Relaxed structures: Im-3m Ta(110) on Fm-3m NbC(100)

4 cells of Ta(110) on 3 of NbC(100), with [001] along [011]; the film is strained by +1.9% and −3.9% in the plane and +1.7% along its normal. The learned potential PET-MAD placed the film on the substrate, for up to three pairs of terminations. DFT then relaxed up to 6 Å on each side of the interface, with the rest of the substrate held and the rest of the film rigid, and the same atoms of each slab alone.

The strained slab of Im-3m Ta(110) alone (Ta20), relaxed in r2SCAN+rVV10:
20
Lattice="3.1643 0 0 0 9.493 0 0 0 22.4" pbc="T T F"
Ta 1.585 1.582 6.565
Ta 0.003 3.956 6.565
Ta 1.586 6.328 6.565
Ta 0.003 8.703 6.565
Ta 0.003 1.583 8.844
Ta 1.586 3.956 8.844
Ta 0.003 6.329 8.844
Ta 1.586 8.703 8.844
Ta 1.585 1.582 11.201
Ta 0.003 3.956 11.201
Ta 1.585 6.329 11.201
Ta 0.003 8.702 11.201
Ta 0.002 1.584 13.59
Ta 1.584 3.958 13.59
Ta 0.002 6.331 13.59
Ta 1.584 8.704 13.59
Ta 1.581 1.581 15.84
Ta 3.163 3.955 15.84
Ta 1.581 6.328 15.84
Ta 3.163 8.701 15.84
